Relaxed surfaces of TaC2Sc2Br (P-3m1)

Miller indices refer to the conventional cell with roughly a = 3.3 Å, c = 9.1 Å. A slab's termination, or an adsorbate's site, needn't be the most stable one. Unless it was free, the lattice is the bulk crystal's, which may come from another functional.

A (0001) slab (4 Br, 8 C, 8 Sc and 4 Ta atoms), relaxed in r2SCAN:
24
Lattice="3.3391 0 0 0 5.7834 0 0 0 33.0928" pbc="T T F"
Br 0 0.075 7.583
Sc 0 1.894 9.631
Sc 1.67 4.851 9.573
C 1.67 0.958 10.744
C 0 3.855 10.712
Ta 1.67 2.92 11.988
Ta 0 5.753 11.998
C 0 1.931 13.259
C 1.67 4.813 13.271
Sc 1.67 0.959 14.352
Sc 0 3.853 14.364
Br 0 0.002 16.548
Br 1.67 2.89 16.545
Sc 0 1.932 18.741
Sc 1.67 4.822 18.729
C 1.67 0.961 19.833
C 0 3.862 19.821
Ta 1.67 2.922 21.095
Ta 0 5.755 21.104
C 0 1.934 22.349
C 1.67 4.82 22.381
Sc 1.67 0.998 23.462
Sc 0 3.824 23.52
Br 1.67 2.817 25.51

A (10-10) slab (5 Br, 10 C, 10 Sc and 5 Ta atoms), relaxed in r2SCAN:
30
Lattice="3.3391 0 0 0 9.0964 0 0 0 30.3225" pbc="T T F"
Sc 1.67 7.307 7.438
C 0 8.16 8.489
Br 1.67 4.971 8.799
Ta 1.67 0.064 9.721
Sc 0 6.736 10.258
C 0 1.33 10.455
Sc 1.67 2.45 11.323
C 1.67 7.853 11.338
Br 0 4.609 12.1
Ta 0 0.013 12.36
Sc 1.67 6.721 13.208
C 1.67 1.303 13.269
Sc 0 2.381 14.213
C 0 7.813 14.21
Ta 1.67 0 15.161
Br 1.67 4.548 15.161
C 0 1.283 16.112
Sc 0 6.716 16.109
Sc 1.67 2.376 17.115
C 1.67 7.793 17.054
Ta 0 9.083 17.962
Br 0 4.487 18.223
C 1.67 1.244 18.985
Sc 1.67 6.646 19
C 0 7.766 19.867
Sc 0 2.361 20.064
Ta 1.67 9.033 20.602
Br 1.67 4.125 21.524
C 0 0.936 21.834
Sc 1.67 1.79 22.885

A (01-13) slab (10 Br, 20 C, 20 Sc and 10 Ta atoms), relaxed in r2SCAN:
60
Lattice="6.6782 0 0 -1.6695 12.5699 0 0 0 25.3632" pbc="T T F"
Br -0.001 2.686 7.017
Sc 1.647 0.913 8.272
Sc 5.031 0.913 8.272
C 1.669 12.06 8.48
C 5.009 12.052 8.531
Sc -0.003 7.685 8.79
Sc 3.341 7.687 8.795
C 1.668 9.04 8.83
C 5.01 9.043 8.808
Ta 0.012 10.64 8.936
Ta 3.327 10.639 8.936
Br 1.682 5.156 9.135
Br 4.997 5.174 9.114
Sc 0 2.976 10.225
Sc 3.339 2.974 10.248
C 1.665 1.537 10.436
C 5.013 1.538 10.436
Ta 0 0.001 10.766
Ta 3.339 -0.001 10.77
C 0.002 10.985 10.994
C 3.337 10.985 10.994
Sc 1.67 9.497 11.079
Sc 5.008 9.499 11.071
Br 0 7.212 11.5
Br 3.339 7.216 11.506
Sc 1.67 5.006 12.247
Sc 5.008 5.007 12.248
C 3.339 3.549 12.366
C 0 3.55 12.375
Ta 1.67 1.996 12.682
Ta 5.009 1.996 12.682
C 0 0.443 12.997
C 3.339 0.441 12.988
Sc -0.001 11.556 13.116
Sc 3.34 11.555 13.115
Br 1.669 9.35 13.863
Br 5.009 9.345 13.857
Sc 0 7.064 14.284
Sc 3.339 7.062 14.292
C 1.667 5.576 14.369
C 5.011 5.576 14.369
Ta 0 3.992 14.593
Ta 3.339 3.99 14.597
C 1.674 2.454 14.927
C 5.004 2.454 14.927
Sc 0 1.018 15.115
Sc 3.339 1.016 15.138
Br -0.012 11.406 16.229
Br 3.35 11.387 16.249
Ta 1.658 5.922 16.427
Ta 5.021 5.922 16.427
C 0.001 7.521 16.533
C 3.338 7.518 16.555
Sc 1.672 8.876 16.573
Sc 5.006 8.875 16.568
C 3.339 4.509 16.832
C 0 4.501 16.884
Sc 1.692 3.078 17.091
Sc 4.986 3.078 17.091
Br 3.34 1.306 18.347

A (01-12) slab (5 Br, 10 C, 10 Sc and 5 Ta atoms), relaxed in r2SCAN:
30
Lattice="3.3391 0 0 0 10.7793 0 0 0 25.386" pbc="T T F"
Br 0 3.74 7.208
Sc 1.67 6.378 7.465
C 0 7.716 7.727
C 0 10.777 8.027
Sc 1.67 1.444 8.119
Ta 1.67 9.281 8.155
Sc 0 7.706 10.017
Br 1.67 5.313 10.051
C 1.67 9.188 10.238
Ta 0 0.003 10.356
C 1.67 1.578 10.376
Sc 0 2.996 10.558
Sc 1.67 9.303 12.417
C 0 10.751 12.631
Ta 1.67 1.552 12.693
Br 0 6.941 12.693
C 0 3.131 12.755
Sc 1.67 4.58 12.968
Sc 0 0.107 14.828
C 1.67 1.525 15.01
Ta 0 3.1 15.03
C 1.67 4.694 15.148
Br 1.67 8.569 15.335
Sc 0 6.177 15.369
Ta 1.67 4.601 17.231
Sc 1.67 1.659 17.267
C 0 3.105 17.359
C 0 6.166 17.659
Sc 1.67 7.505 17.921
Br 0 10.142 18.178

A (01-11) slab (5 Br, 10 C, 10 Sc and 5 Ta atoms), relaxed in r2SCAN with the first 11 atoms held:
30
Lattice="3.3391 0 0 -1.6695 9.545 0 0 0 28.4245" pbc="T T F"
C 0 2.377 12.118
Sc 1.67 3.706 12.707
Br 0 6.087 12.962
Sc 1.67 8.467 13.216
C 1.67 0.251 13.805
Ta 0 1.752 14.34
C 1.67 3.253 14.874
Sc 0 4.582 15.463
Br 1.67 6.963 15.717
Sc 0 9.343 15.972
C 0 1.127 16.561
Br 0 5.68 6.006
Sc 1.67 7.146 7.465
C 0 8.293 8.35
Ta 0 0.091 9.134
C 1.67 1.55 9.436
Br 1.67 5.258 9.691
Sc 0 2.891 9.925
Sc 0 7.55 10.468
C 1.67 8.922 11.082
Ta 1.67 0.898 11.654
Ta 1.67 2.606 17.019
C 0 4.127 17.59
Sc 1.67 5.492 18.232
Sc 0 0.611 18.748
Br 0 7.785 19.06
C 1.67 1.95 19.241
Ta 0 3.4 19.536
C 1.67 4.74 20.391
Sc 0 5.821 21.202

A (31-42) slab (14 Br, 28 C, 28 Sc and 14 Ta atoms), relaxed in r2SCAN:
84
Lattice="10.7793 0 0 -4.5732 10.3164 0 0 0 28.0925" pbc="T T F"
Sc 5.711 5.299 7.526
Br 8.178 4.478 8.223
Sc 4.156 2.499 8.277
C 5.959 7.12 8.445
Sc -2.236 10.196 8.958
C 4.517 4.428 9.105
Br 6.534 1.456 9.183
Ta 5.959 9.007 9.348
C 0.036 0.766 9.647
Sc 0.79 2.708 9.703
C 2.886 1.718 9.827
Sc 7.66 6.697 9.805
Br 0.201 8.932 9.814
Ta 4.678 6.378 10.104
Sc 6.199 3.848 10.551
C -3.116 8.805 10.582
C 4.521 8.553 10.663
Ta 3.275 3.745 10.796
Br -0.793 5.898 11.063
Sc 9.243 0.418 11.21
Sc 4.523 1.038 11.229
C 3.042 5.787 11.393
C 6.254 5.966 11.392
Ta 1.504 0.669 11.541
Br 8.492 3.022 11.893
C 1.472 2.906 12.008
C 4.743 3.123 12.139
Sc 3.064 7.845 12.065
Sc -1.546 8.481 12.063
Ta 6.205 8.189 12.225
Br 6.858 0.154 12.708
Sc 1.548 4.987 12.748
C 10.657 0.057 12.898
C 3.17 0.256 12.881
Sc 7.769 5.638 12.924
Ta 4.687 5.313 12.997
Sc 0.057 2.169 13.574
Ta 3.114 2.458 13.639
Br 0.772 7.627 13.598
Sc 6.204 2.755 13.686
C 4.555 7.514 13.67
C -2.942 7.724 13.681
C 3.023 4.655 14.412
C 6.306 4.866 14.422
Sc 4.657 9.625 14.406
Br -0.691 4.753 14.494
Ta -3.033 9.922 14.454
Sc 0.024 10.211 14.519
Ta 6.174 7.067 15.096
C 1.484 1.807 15.211
C 4.776 2.006 15.195
Sc 3.091 6.742 15.169
Sc -1.466 7.392 15.344
Br 8.576 1.91 15.385
Ta 4.656 4.191 15.867
Sc 1.627 3.899 16.029
Sc 7.797 4.534 16.028
C 6.117 9.257 15.954
C -1.391 9.473 16.085
Br 2.369 9.358 16.2
Ta 3.15 1.394 16.551
C 4.606 6.414 16.701
C 7.819 6.593 16.699
Sc 0.132 1.026 16.863
Sc 6.191 1.645 16.883
Br 0.874 6.481 17.03
Ta -3.194 8.635 17.296
C 6.34 3.827 17.429
C 3.197 3.575 17.511
Sc 4.661 8.532 17.542
Ta 6.183 6.001 17.989
C 1.768 0.345 18.265
Br -0.12 3.448 18.279
Sc 3.2 5.683 18.288
C 4.619 1.297 18.446
Sc -0.709 9.671 18.39
Ta 4.901 3.373 18.745
Br 8.9 0.607 18.909
C 6.344 7.951 18.987
Sc 2.317 2.184 19.134
C 4.902 5.259 19.648
Sc -4.075 9.88 19.816
Br 2.683 7.902 19.87
Sc 5.15 7.081 20.566

A (10-11) slab (5 Br, 10 C, 10 Sc and 5 Ta atoms), relaxed in r2SCAN with the first 15 atoms held:
30
Lattice="3.3391 0 0 1.6695 9.545 0 0 0 31.0256" pbc="T T F"
Sc 1.67 9.455 12.552
Ta 3.339 6.917 12.757
Sc 1.67 4.379 12.962
Br 1.67 1.706 14.135
C 1.67 7.834 14.06
C 3.339 5.124 14.21
Sc 3.339 8.579 15.308
Ta 1.67 6.041 15.513
Sc 3.339 3.503 15.717
C 3.339 6.958 16.816
Br 3.339 0.83 16.891
C 1.67 4.248 16.966
Sc 1.67 7.702 18.064
Ta 3.339 5.165 18.269
Sc 1.67 2.627 18.473
Sc 1.67 6.401 7.631
C 3.339 7.073 8.827
Sc 3.339 5.162 10.133
Ta 1.67 7.688 10.269
Br 3.339 2.73 11.225
C 3.339 8.671 11.36
C 1.67 5.985 11.459
C 1.67 6.095 19.583
C 3.339 3.408 19.667
Br 3.339 9.335 19.733
Ta 1.67 4.378 20.75
Sc 3.339 6.903 20.918
C 3.339 4.983 22.211
Br 1.67 8.057 22.894
Sc 1.67 5.492 23.47

A (20-21) slab (8 Br, 16 C, 16 Sc and 8 Ta atoms), relaxed in r2SCAN with the first 25 atoms held:
48
Lattice="3.3391 0 0 1.6695 18.4212 0 0 0 29.4432" pbc="T T F"
Br 3.339 3.584 11.866
Sc 1.67 10.554 11.998
C 1.67 0.194 12.303
Ta 3.339 8.076 12.58
C 1.67 15.958 12.857
Sc 1.67 5.597 13.162
Br 3.339 12.568 13.294
Sc 3.339 1.117 13.426
C 1.67 9.177 13.731
Ta 3.339 17.059 14.008
C 3.339 6.52 14.284
Sc 1.67 14.581 14.59
Br 1.67 3.13 14.722
Sc 3.339 10.1 14.854
C 1.67 18.161 15.159
Ta 1.67 7.622 15.436
C 3.339 15.504 15.712
Sc 3.339 5.143 16.018
Br 1.67 12.114 16.15
Sc 1.67 0.663 16.282
C 3.339 8.723 16.587
Ta 1.67 16.605 16.864
C 1.67 6.066 17.14
Sc 3.339 14.127 17.446
Br 3.339 2.676 17.577
Sc 1.67 6.69 7.644
C 3.339 7.571 8.701
Sc 1.67 15.863 8.945
Ta 1.67 8.431 10.003
Br 1.67 13.368 10.021
C 3.339 16.595 10.076
Sc 3.339 5.879 10.294
C 3.339 9.591 10.93
C 1.67 6.942 11.446
Ta 1.67 17.461 11.415
Sc 3.339 14.96 11.661
Sc 1.67 9.718 17.784
Ta 3.339 7.218 18.028
C 3.339 17.739 18.01
C 1.67 15.085 18.516
Sc 3.339 0.357 19.181
C 1.67 8.086 19.367
Br 3.339 11.311 19.426
Ta 3.339 16.23 19.436
Sc 3.339 8.814 20.501
C 1.67 17.079 20.761
Br 1.67 1.82 20.924
Sc 3.339 17.8 21.911

A (10-12) slab (5 Br, 10 C, 10 Sc and 5 Ta atoms), relaxed in r2SCAN with the first 18 atoms held:
30
Lattice="3.3391 0 0 0 10.7793 0 0 0 30.4435" pbc="T T F"
C 0 6.678 11.835
Sc 1.67 2.067 12.331
Ta 0 4.573 12.781
Br 1.67 9.963 12.781
Sc 1.67 7.079 13.232
C 0 2.468 13.728
C 1.67 5.127 14.276
Sc 0 0.516 14.771
Ta 1.67 3.022 15.222
Br 0 8.411 15.222
Sc 0 5.528 15.673
C 1.67 0.917 16.168
C 0 3.575 16.716
Sc 1.67 9.744 17.211
Ta 0 1.47 17.662
Br 1.67 6.86 17.662
Sc 1.67 3.976 18.113
C 0 10.144 18.608
Sc 1.67 5.241 7.698
C 0 5.598 9.022
Sc 0 3.47 9.829
Ta 1.67 5.939 10.575
C 1.67 4.003 11.306
C 1.67 2.009 19.179
Ta 1.67 0.048 19.864
Br 0 5.034 20.131
Sc 0 2.473 20.67
C 0 0.27 21.442
Sc 1.67 0.437 22.783
Br 1.67 3.047 22.905
